Relaxed structures from a DFT study of Mg on Zr's site at the coherent twin boundary through the cations on (111) in ZrN (Fm-3m)

They can include metastable forms and reference structures, such as a clean host or a free molecule. Learned potentials proposed many of the starting structures, and made any amorphous part.

A guest at one site (MgN126Zr125), relaxed in r2SCAN:
252
Lattice="9.7285 0 0 -4.8643 8.4252 0 0 0 37.2119" pbc="T T T"
Zr 1.621 0.936 1.279
Zr 4.864 0.936 1.276
Zr 8.107 0.936 1.276
Zr 0 3.744 1.276
Zr 3.243 3.744 1.276
Zr 6.486 3.745 1.276
Zr -1.622 6.553 1.276
Zr 1.621 6.553 1.269
Zr 4.864 6.553 1.276
N 0.001 1.872 2.592
N 3.242 1.872 2.592
N 6.486 1.873 2.59
N -1.622 4.68 2.59
N 1.621 4.679 2.591
N 4.865 4.68 2.59
N -3.243 7.49 2.592
N -0.002 7.49 2.591
N 3.244 7.49 2.591
Zr 0.001 0.001 3.917
Zr 3.241 0.001 3.917
Zr 6.486 0 3.908
Zr -1.621 2.808 3.913
Zr 1.621 2.807 3.917
Zr 4.864 2.808 3.913
Zr -3.243 5.617 3.913
Zr 0 5.617 3.908
Zr 3.243 5.617 3.908
N 1.621 6.553 5.238
N 1.621 0.936 5.26
N 4.86 0.938 5.262
N 8.111 0.938 5.262
N 0.001 3.74 5.262
N 3.242 3.74 5.262
N 6.486 3.745 5.258
N -1.625 6.556 5.262
N 4.868 6.556 5.262
Zr 0.013 1.865 6.593
Zr 3.23 1.865 6.593
Zr 6.486 1.874 6.568
Zr -1.623 4.68 6.568
Zr 1.621 4.691 6.561
Zr 4.865 4.68 6.568
Zr -3.243 7.504 6.593
Zr 0.009 7.484 6.561
Zr 3.234 7.484 6.561
N 1.621 2.813 7.845
N -1.617 8.423 7.845
N 4.86 8.423 7.845
N 6.486 -0.001 7.851
N -1.617 2.806 7.853
N 4.86 2.806 7.853
N -3.243 5.622 7.853
N 0.001 5.617 7.851
N 3.242 5.617 7.851
Mg 1.621 0.936 9.247
Zr 4.869 0.919 9.247
Zr 8.102 0.919 9.247
Zr 6.486 3.745 9.247
Zr 0.012 3.757 9.247
Zr 3.231 3.757 9.247
Zr -1.604 6.557 9.247
Zr 1.621 6.553 9.247
Zr 4.847 6.557 9.247
N 6.486 -0.001 10.643
N -1.617 2.806 10.641
N 1.621 2.813 10.649
N 4.86 2.806 10.641
N -3.243 5.622 10.641
N 0.001 5.617 10.643
N 3.242 5.617 10.643
N -1.617 8.423 10.649
N 4.86 8.423 10.649
Zr 0.013 1.865 11.901
Zr 3.23 1.865 11.901
Zr 6.486 1.874 11.926
Zr -1.623 4.68 11.926
Zr 1.621 4.691 11.933
Zr 4.865 4.68 11.926
Zr -3.243 7.504 11.901
Zr 0.009 7.484 11.933
Zr 3.234 7.484 11.933
N 1.621 0.936 13.234
N 4.86 0.938 13.231
N 8.111 0.938 13.231
N 0.001 3.74 13.231
N 3.242 3.74 13.231
N 6.486 3.745 13.236
N -1.625 6.556 13.231
N 4.868 6.556 13.231
N 1.621 6.553 13.256
Zr 0.001 0.001 14.577
Zr 3.241 0.001 14.577
Zr 6.486 0 14.586
Zr -1.621 2.808 14.581
Zr 1.621 2.807 14.577
Zr 4.864 2.808 14.581
Zr -3.243 5.617 14.581
Zr 0 5.617 14.586
Zr 3.243 5.617 14.586
N 0.001 1.872 15.902
N 3.242 1.872 15.902
N 6.486 1.873 15.904
N -1.622 4.68 15.904
N 1.621 4.679 15.903
N 4.865 4.68 15.904
N -3.243 7.49 15.902
N -0.002 7.49 15.903
N 3.244 7.49 15.903
Zr 1.621 0.936 17.215
Zr 4.864 0.936 17.218
Zr 8.107 0.936 17.218
Zr 0 3.744 17.218
Zr 3.243 3.744 17.218
Zr 6.486 3.745 17.218
Zr -1.622 6.553 17.218
Zr 1.621 6.553 17.225
Zr 4.864 6.553 17.218
N 0.001 0 18.546
N 3.242 0 18.546
N 6.486 0.002 18.547
N -1.621 2.808 18.547
N 1.621 2.808 18.546
N 4.864 2.808 18.547
N -3.243 5.618 18.547
N -0.002 5.616 18.547
N 3.245 5.616 18.547
Zr 0 1.872 19.876
Zr 3.243 1.872 19.876
Zr 6.486 1.871 19.875
Zr -1.621 4.681 19.875
Zr 1.621 4.681 19.876
Zr 4.863 4.681 19.875
Zr -3.243 7.489 19.876
Zr 0.001 7.489 19.876
Zr 3.242 7.489 19.876
N 1.621 0.936 21.187
N 4.864 0.936 21.189
N 8.108 0.936 21.189
N 0 3.744 21.189
N 3.242 3.744 21.189
N 6.486 3.745 21.187
N -1.622 6.553 21.189
N 1.621 6.553 21.188
N 4.864 6.553 21.189
Zr 0.001 0.001 22.509
Zr 3.242 0.001 22.509
Zr 6.486 0 22.509
Zr -1.622 2.809 22.51
Zr 1.621 2.807 22.509
Zr 4.865 2.809 22.51
Zr -3.243 5.616 22.51
Zr 0 5.617 22.509
Zr 3.243 5.617 22.509
N 0.001 1.872 23.862
N 3.242 1.872 23.862
N 6.486 1.873 23.862
N -1.622 4.68 23.862
N 1.621 4.681 23.863
N 4.865 4.68 23.862
N -3.243 7.49 23.862
N 0.001 7.489 23.863
N 3.242 7.489 23.863
Zr 1.621 0.936 25.172
Zr 4.865 0.937 25.17
Zr 8.107 0.937 25.17
Zr -0.001 3.745 25.17
Zr 3.243 3.745 25.17
Zr 6.486 3.745 25.171
Zr -1.622 6.552 25.17
Zr 1.621 6.553 25.172
Zr 4.865 6.552 25.17
N 0 0 26.45
N 3.243 0 26.45
N 6.486 0 26.45
N -1.622 2.809 26.451
N 1.621 2.808 26.45
N 4.865 2.809 26.451
N -3.243 5.616 26.451
N 0 5.617 26.45
N 3.242 5.617 26.45
Zr 0 1.873 27.853
Zr 3.243 1.873 27.853
Zr 6.486 1.872 27.853
Zr -1.621 4.681 27.853
Zr 1.621 4.68 27.853
Zr 4.864 4.681 27.853
Zr -3.243 7.488 27.853
Zr 0 7.489 27.853
Zr 3.243 7.489 27.853
N 0 0 29.256
N 3.243 0 29.256
N 6.486 0 29.256
N -1.622 2.809 29.255
N 1.621 2.808 29.256
N 4.865 2.809 29.255
N -3.243 5.616 29.255
N 0 5.617 29.256
N 3.242 5.617 29.256
Zr 1.621 0.936 30.534
Zr 4.865 0.937 30.536
Zr 8.107 0.937 30.536
Zr -0.001 3.745 30.536
Zr 3.243 3.745 30.536
Zr 6.486 3.745 30.535
Zr -1.622 6.552 30.536
Zr 1.621 6.553 30.534
Zr 4.865 6.552 30.536
N 0.001 1.872 31.843
N 3.242 1.872 31.843
N 6.486 1.873 31.844
N -1.622 4.68 31.844
N 1.621 4.681 31.843
N 4.865 4.68 31.844
N -3.243 7.49 31.843
N 0.001 7.489 31.843
N 3.242 7.489 31.843
Zr 0.001 0.001 33.197
Zr 3.242 0.001 33.197
Zr 6.486 0 33.197
Zr -1.622 2.809 33.196
Zr 1.621 2.807 33.197
Zr 4.865 2.809 33.196
Zr -3.243 5.616 33.196
Zr 0 5.617 33.197
Zr 3.243 5.617 33.197
N 1.621 0.936 34.519
N 4.864 0.936 34.517
N 8.108 0.936 34.517
N 0 3.744 34.517
N 3.242 3.744 34.517
N 6.486 3.745 34.519
N -1.622 6.553 34.517
N 1.621 6.553 34.518
N 4.864 6.553 34.517
Zr 0 1.872 35.83
Zr 3.243 1.872 35.83
Zr 6.486 1.871 35.831
Zr -1.621 4.681 35.831
Zr 1.621 4.681 35.83
Zr 4.863 4.681 35.831
Zr -3.243 7.489 35.83
Zr 0.001 7.489 35.83
Zr 3.242 7.489 35.83
N 0.001 0 37.16
N 3.242 0 37.16
N 6.486 0.002 37.159
N -1.621 2.808 37.159
N 1.621 2.808 37.16
N 4.864 2.808 37.159
N -3.243 5.618 37.159
N -0.002 5.616 37.159
N 3.245 5.616 37.159

A guest at one site (MgN126Zr125), relaxed in r2SCAN:
252
Lattice="9.7285 0 0 -4.8643 8.4252 0 0 0 37.2119" pbc="T T T"
Zr 1.626 0.939 1.282
Zr 4.86 0.939 1.282
Zr 8.107 0.936 1.283
Zr -0.004 3.747 1.278
Zr 3.243 3.74 1.282
Zr 6.49 3.747 1.278
Zr -1.621 6.548 1.278
Zr 1.621 6.553 1.283
Zr 4.864 6.553 1.283
N 0.008 1.873 2.601
N 3.243 1.872 2.6
N 6.478 1.873 2.601
N -1.621 4.681 2.6
N 1.625 4.673 2.601
N 4.861 4.673 2.601
N -3.238 7.496 2.601
N -0.005 7.496 2.601
N 3.243 7.489 2.566
Zr 3.243 0.011 3.925
Zr -1.621 2.807 3.912
Zr 1.631 2.803 3.925
Zr 4.855 2.803 3.925
Zr -3.244 5.618 3.912
Zr 0.001 5.618 3.912
Zr 3.243 5.645 3.894
Zr 1.646 8.411 3.894
Zr 4.84 8.411 3.894
N 1.629 0.941 5.253
N 4.857 0.941 5.253
N 8.107 0.942 5.263
N 0.002 3.744 5.262
N 3.243 3.736 5.253
N 6.484 3.744 5.262
N 1.616 6.55 5.263
N 4.869 6.55 5.263
N -1.621 6.555 5.262
Zr 0.027 1.875 6.577
Mg 3.243 1.872 6.585
Zr 6.458 1.875 6.577
Zr -1.621 4.681 6.58
Zr 1.633 4.656 6.577
Zr 4.853 4.656 6.577
Zr -3.227 7.512 6.577
Zr -0.016 7.512 6.577
Zr 3.243 7.489 6.559
N 0.001 0.001 7.843
N 3.243 0.019 7.824
N 6.485 0.001 7.843
N 1.638 2.799 7.824
N 4.848 2.799 7.824
N 8.107 2.804 7.839
N 0.004 5.619 7.839
N 3.243 5.616 7.843
N 6.482 5.619 7.839
Zr 1.63 0.941 9.229
Zr 4.855 0.941 9.229
Zr 8.107 0.934 9.239
Zr 3.243 3.734 9.229
Zr 1.623 6.554 9.239
Zr 4.863 6.554 9.239
Zr -0.006 3.748 9.25
Zr 6.492 3.748 9.25
Zr -1.621 6.546 9.25
N 0.001 0.001 10.647
N 6.485 0.001 10.647
N -1.621 2.808 10.644
N 1.618 2.81 10.639
N 4.867 2.81 10.639
N -3.243 5.617 10.644
N 0 5.617 10.644
N 3.243 5.616 10.647
N -1.621 8.422 10.639
Zr 0 1.872 11.915
Zr 3.243 1.872 11.912
Zr 6.486 1.872 11.915
Zr -1.621 4.681 11.934
Zr 1.622 4.681 11.915
Zr 4.864 4.681 11.915
Zr -3.243 7.489 11.915
Zr 0.001 7.489 11.915
Zr 3.243 7.489 11.926
N 1.621 0.936 13.227
N 4.865 0.936 13.227
N 8.107 0.937 13.229
N 0.003 3.743 13.229
N 3.243 3.745 13.227
N 6.483 3.743 13.229
N -1.621 6.556 13.229
N 1.62 6.552 13.229
N 4.865 6.552 13.229
Zr 0.001 0 14.584
Zr 6.485 0 14.584
Zr 1.619 2.81 14.582
Zr 4.866 2.81 14.582
Zr 8.107 2.806 14.584
Zr 0.002 5.618 14.584
Zr 3.243 5.616 14.584
Zr 6.483 5.618 14.584
Zr -1.621 8.423 14.582
N 0.001 1.872 15.904
N 3.243 1.872 15.9
N 6.485 1.872 15.904
N -1.621 4.681 15.902
N 1.622 4.68 15.904
N 4.864 4.68 15.904
N -3.242 7.49 15.904
N 0 7.49 15.904
N 3.243 7.489 15.902
Zr 1.622 0.937 17.215
Zr 4.864 0.937 17.215
Zr 8.107 0.937 17.215
Zr 0 3.744 17.217
Zr 3.243 3.744 17.215
Zr 6.485 3.744 17.217
Zr -1.621 6.553 17.217
Zr 1.621 6.553 17.215
Zr 4.865 6.553 17.215
N 0 0 18.546
N 3.243 0 18.546
N 6.486 0 18.546
N -1.621 2.809 18.546
N 1.622 2.808 18.546
N 4.864 2.808 18.546
N -3.243 5.617 18.546
N 0 5.617 18.546
N 3.243 5.617 18.546
Zr 0 1.872 19.876
Zr 3.243 1.872 19.874
Zr 6.486 1.872 19.876
Zr -1.621 4.681 19.875
Zr 1.621 4.681 19.876
Zr 4.864 4.681 19.876
Zr -3.243 7.489 19.876
Zr 0 7.489 19.876
Zr 3.243 7.489 19.877
N 1.622 0.936 21.188
N 4.864 0.936 21.188
N 8.107 0.936 21.188
N 0 3.745 21.188
N 3.243 3.744 21.188
N 6.486 3.745 21.188
N -1.621 6.553 21.188
N 1.621 6.553 21.188
N 4.864 6.553 21.188
Zr 0 0 22.51
Zr 3.243 0 22.51
Zr 6.486 0 22.51
Zr -1.621 2.809 22.51
Zr 1.622 2.808 22.51
Zr 4.864 2.808 22.51
Zr -3.242 5.616 22.51
Zr -0.001 5.616 22.51
Zr 3.243 5.617 22.51
N 0 1.872 23.862
N 3.243 1.872 23.863
N 6.485 1.872 23.862
N -1.621 4.681 23.862
N 1.622 4.68 23.862
N 4.864 4.68 23.862
N -3.243 7.49 23.862
N 0 7.49 23.862
N 3.243 7.489 23.862
Zr 1.621 0.936 25.171
Zr 4.864 0.936 25.171
Zr 8.107 0.936 25.171
Zr -0.001 3.745 25.17
Zr 3.243 3.744 25.171
Zr 6.486 3.745 25.17
Zr -1.621 6.552 25.17
Zr 1.621 6.553 25.171
Zr 4.864 6.553 25.171
N 0 0 26.452
N 3.243 0 26.453
N 6.486 0 26.452
N -1.621 2.809 26.453
N 1.622 2.808 26.453
N 4.864 2.808 26.453
N -3.242 5.617 26.453
N 0 5.617 26.453
N 3.243 5.617 26.452
Zr 0 1.872 27.855
Zr 3.243 1.872 27.856
Zr 6.486 1.872 27.855
Zr -1.621 4.681 27.855
Zr 1.621 4.681 27.855
Zr 4.864 4.681 27.855
Zr -3.243 7.489 27.855
Zr 0 7.489 27.855
Zr 3.243 7.489 27.855
N -0.001 0 29.256
N 3.243 0 29.259
N 6.486 0 29.256
N -1.621 2.808 29.257
N 1.622 2.808 29.259
N 4.864 2.808 29.259
N -3.243 5.617 29.257
N 0 5.617 29.257
N 3.243 5.617 29.256
Zr 1.619 0.935 30.535
Zr 4.867 0.935 30.535
Zr 8.107 0.937 30.537
Zr 0 3.744 30.534
Zr 3.243 3.747 30.535
Zr 6.486 3.744 30.534
Zr -1.621 6.553 30.534
Zr 1.621 6.553 30.537
Zr 4.865 6.553 30.537
N 0.002 1.874 31.846
N 3.243 1.872 31.846
N 6.483 1.874 31.846
N -1.621 4.681 31.849
N 1.621 4.678 31.846
N 4.864 4.678 31.846
N -3.241 7.49 31.846
N -0.002 7.49 31.846
N 3.243 7.489 31.846
Zr 0 0 33.199
Zr 6.486 0 33.199
Zr 1.62 2.809 33.201
Zr 4.866 2.809 33.201
Zr 8.107 2.803 33.201
Zr 0.005 5.62 33.201
Zr 3.243 5.617 33.199
Zr 6.481 5.62 33.201
Zr -1.621 8.423 33.201
N 1.62 0.935 34.519
N 4.865 0.935 34.519
N 8.107 0.939 34.522
N -0.002 3.746 34.519
N 3.243 3.746 34.519
N 6.488 3.746 34.519
N -1.621 6.551 34.519
N 1.619 6.551 34.522
N 4.867 6.551 34.522
Zr 0.002 1.874 35.834
Zr 3.243 1.872 35.835
Zr 6.483 1.874 35.834
Zr -1.621 4.681 35.834
Zr 1.621 4.678 35.834
Zr 4.865 4.678 35.834
Zr -3.24 7.49 35.834
Zr -0.003 7.49 35.834
Zr 3.243 7.489 35.818
N 3.243 -0.001 37.164
N 6.487 -0.001 37.161
N 9.727 -0.001 37.161
N 1.621 2.809 37.164
N 4.865 2.809 37.164
N 8.107 2.804 37.159
N 0.003 5.619 37.159
N 3.243 5.618 37.161
N 6.482 5.619 37.159

A guest at one site (MgN126Zr125), relaxed in r2SCAN:
252
Lattice="9.7285 0 0 -4.8643 8.4252 0 0 0 37.2119" pbc="T T T"
Zr 1.611 0.93 1.292
Zr 4.864 0.941 1.283
Zr 8.117 0.93 1.292
Zr 3.247 3.742 1.283
Zr 6.482 3.742 1.283
Zr 0 3.765 1.267
Zr -1.604 6.543 1.267
Zr 1.604 6.543 1.267
Zr 4.864 6.564 1.292
N 0 1.841 2.613
N 3.24 1.871 2.59
N 6.488 1.871 2.59
N -1.62 4.681 2.587
N 1.62 4.681 2.587
N 4.864 4.684 2.59
N -3.27 7.505 2.613
N 0 7.487 2.587
N 3.27 7.505 2.613
Mg 0 0 3.919
Zr -1.616 2.803 3.899
Zr 1.616 2.803 3.899
Zr 4.864 2.808 3.91
Zr -3.245 5.625 3.899
Zr 0 5.617 3.905
Zr 3.245 5.625 3.899
Zr -1.629 8.423 3.899
Zr 1.629 8.423 3.899
N 1.603 0.925 5.238
N 8.126 0.925 5.238
N 4.864 6.574 5.238
N 4.864 0.941 5.256
N 0 3.74 5.251
N 3.247 3.742 5.256
N 6.482 3.742 5.256
N -1.626 6.555 5.251
N 1.626 6.555 5.251
Zr 0 1.864 6.552
Zr 3.255 1.879 6.576
Zr 6.473 1.879 6.576
Zr -1.621 4.681 6.556
Zr 1.621 4.681 6.556
Zr 4.864 4.666 6.576
Zr -3.25 7.493 6.552
Zr 0 7.488 6.556
Zr 3.25 7.493 6.552
N 0 0 7.835
N 3.239 0 7.829
N 6.489 0 7.829
N -1.62 2.805 7.829
N 1.62 2.805 7.829
N -3.245 5.62 7.829
N 0 5.617 7.837
N 3.245 5.62 7.829
N 4.864 2.808 7.854
Zr 1.62 0.935 9.235
Zr 4.864 0.936 9.238
Zr 8.109 0.935 9.235
Zr 0 3.744 9.235
Zr 3.243 3.745 9.238
Zr 6.486 3.745 9.238
Zr -1.622 6.553 9.235
Zr 1.622 6.553 9.235
Zr 4.864 6.555 9.235
N 0 0 10.639
N 3.242 0.001 10.638
N 6.487 0.001 10.638
N -1.621 2.807 10.638
N 1.621 2.807 10.638
N 4.864 2.808 10.645
N -3.244 5.617 10.638
N 0 5.617 10.639
N 3.244 5.617 10.638
Zr 0 1.873 11.923
Zr 3.243 1.872 11.926
Zr 6.485 1.872 11.926
Zr -1.621 4.681 11.925
Zr 1.621 4.681 11.925
Zr 4.864 4.68 11.926
Zr -3.242 7.489 11.923
Zr 0 7.489 11.925
Zr 3.242 7.489 11.923
N 1.621 0.936 13.23
N 4.864 0.936 13.231
N 8.108 0.936 13.23
N 0 3.744 13.23
N 3.242 3.745 13.231
N 6.486 3.745 13.231
N -1.622 6.553 13.23
N 1.622 6.553 13.23
N 4.864 6.554 13.23
Zr 0 0 14.582
Zr 3.243 0 14.582
Zr 6.485 0 14.582
Zr -1.622 2.809 14.582
Zr 1.622 2.809 14.582
Zr 4.864 2.808 14.583
Zr -3.243 5.616 14.582
Zr 0 5.617 14.582
Zr 3.243 5.616 14.582
N 0 1.873 15.905
N 3.243 1.872 15.905
N 6.486 1.872 15.905
N -1.621 4.681 15.905
N 1.621 4.681 15.905
N 4.864 4.681 15.905
N -3.243 7.489 15.905
N 0 7.489 15.905
N 3.243 7.489 15.905
Zr 1.621 0.936 17.218
Zr 4.864 0.936 17.218
Zr 8.107 0.936 17.218
Zr 0 3.744 17.218
Zr 3.243 3.745 17.218
Zr 6.486 3.745 17.218
Zr -1.622 6.553 17.218
Zr 1.622 6.553 17.218
Zr 4.864 6.553 17.218
N 0 0 18.547
N 3.243 0 18.548
N 6.485 0 18.548
N -1.622 2.809 18.548
N 1.622 2.809 18.548
N 4.864 2.808 18.548
N -3.243 5.616 18.548
N 0 5.617 18.547
N 3.243 5.616 18.548
Zr 0 1.872 19.877
Zr 3.243 1.872 19.877
Zr 6.486 1.872 19.877
Zr -1.621 4.681 19.877
Zr 1.621 4.681 19.877
Zr 4.864 4.681 19.877
Zr -3.243 7.489 19.877
Zr 0 7.489 19.877
Zr 3.243 7.489 19.877
N 1.621 0.936 21.19
N 4.864 0.936 21.189
N 8.107 0.936 21.19
N 0 3.744 21.19
N 3.243 3.745 21.189
N 6.486 3.745 21.189
N -1.622 6.553 21.19
N 1.622 6.553 21.19
N 4.864 6.553 21.19
Zr 0 0 22.513
Zr 3.243 0 22.512
Zr 6.486 0 22.512
Zr -1.622 2.808 22.512
Zr 1.622 2.808 22.512
Zr 4.864 2.808 22.513
Zr -3.243 5.616 22.512
Zr 0 5.617 22.512
Zr 3.243 5.616 22.512
N 0 1.872 23.865
N 3.242 1.872 23.865
N 6.486 1.872 23.865
N -1.621 4.681 23.865
N 1.621 4.681 23.865
N 4.864 4.681 23.865
N -3.243 7.489 23.865
N 0 7.489 23.865
N 3.243 7.489 23.865
Zr 1.622 0.936 25.173
Zr 4.864 0.937 25.172
Zr 8.107 0.936 25.173
Zr 0 3.745 25.172
Zr 3.243 3.744 25.172
Zr 6.485 3.744 25.172
Zr -1.621 6.553 25.172
Zr 1.621 6.553 25.172
Zr 4.864 6.553 25.173
N 0 0 26.454
N 3.243 0 26.454
N 6.486 0 26.454
N -1.621 2.809 26.454
N 1.621 2.809 26.454
N 4.864 2.808 26.456
N -3.243 5.617 26.454
N 0 5.617 26.455
N 3.243 5.617 26.454
Zr 0 1.872 27.857
Zr 3.243 1.872 27.857
Zr 6.486 1.872 27.857
Zr -1.622 4.681 27.858
Zr 1.622 4.681 27.858
Zr 4.864 4.681 27.857
Zr -3.243 7.489 27.857
Zr 0 7.489 27.858
Zr 3.243 7.489 27.857
N 0 0 29.261
N 3.243 0 29.26
N 6.486 0 29.26
N -1.621 2.808 29.26
N 1.621 2.808 29.26
N 4.864 2.808 29.262
N -3.243 5.617 29.26
N 0 5.617 29.262
N 3.243 5.617 29.26
Zr 1.623 0.937 30.537
Zr 4.864 0.934 30.538
Zr 8.105 0.937 30.537
Zr 0 3.745 30.537
Zr 3.241 3.745 30.538
Zr 6.487 3.745 30.538
Zr -1.621 6.553 30.537
Zr 1.621 6.553 30.537
Zr 4.864 6.551 30.537
N 0 1.872 31.848
N 3.243 1.872 31.848
N 6.486 1.872 31.848
N -1.625 4.678 31.848
N 1.625 4.678 31.848
N 4.864 4.681 31.848
N -3.243 7.489 31.848
N 0 7.494 31.848
N 3.243 7.489 31.848
Zr 0 0 33.206
Zr -1.62 2.81 33.203
Zr 1.62 2.81 33.203
Zr 4.864 2.808 33.203
Zr -3.241 5.617 33.203
Zr 0 5.617 33.196
Zr 3.241 5.617 33.203
Zr -1.621 8.423 33.203
Zr 1.621 8.423 33.203
N 1.623 0.937 34.521
N 4.864 0.938 34.52
N 8.105 0.937 34.521
N 0 3.741 34.524
N 3.244 3.744 34.52
N 6.484 3.744 34.52
N -1.624 6.554 34.524
N 1.624 6.554 34.524
N 4.864 6.551 34.521
Zr 0 1.869 35.837
Zr 3.24 1.871 35.838
Zr 6.488 1.871 35.838
Zr -1.622 4.68 35.831
Zr 1.622 4.68 35.831
Zr 4.864 4.684 35.838
Zr -3.245 7.49 35.837
Zr 0 7.489 35.831
Zr 3.245 7.49 35.837
N 0 5.617 37.14
N 0 0 37.166
N -1.618 2.807 37.169
N 1.618 2.807 37.169
N 4.864 2.808 37.157
N -3.242 5.62 37.169
N 3.242 5.62 37.169
N -1.624 8.423 37.169
N 1.624 8.423 37.169
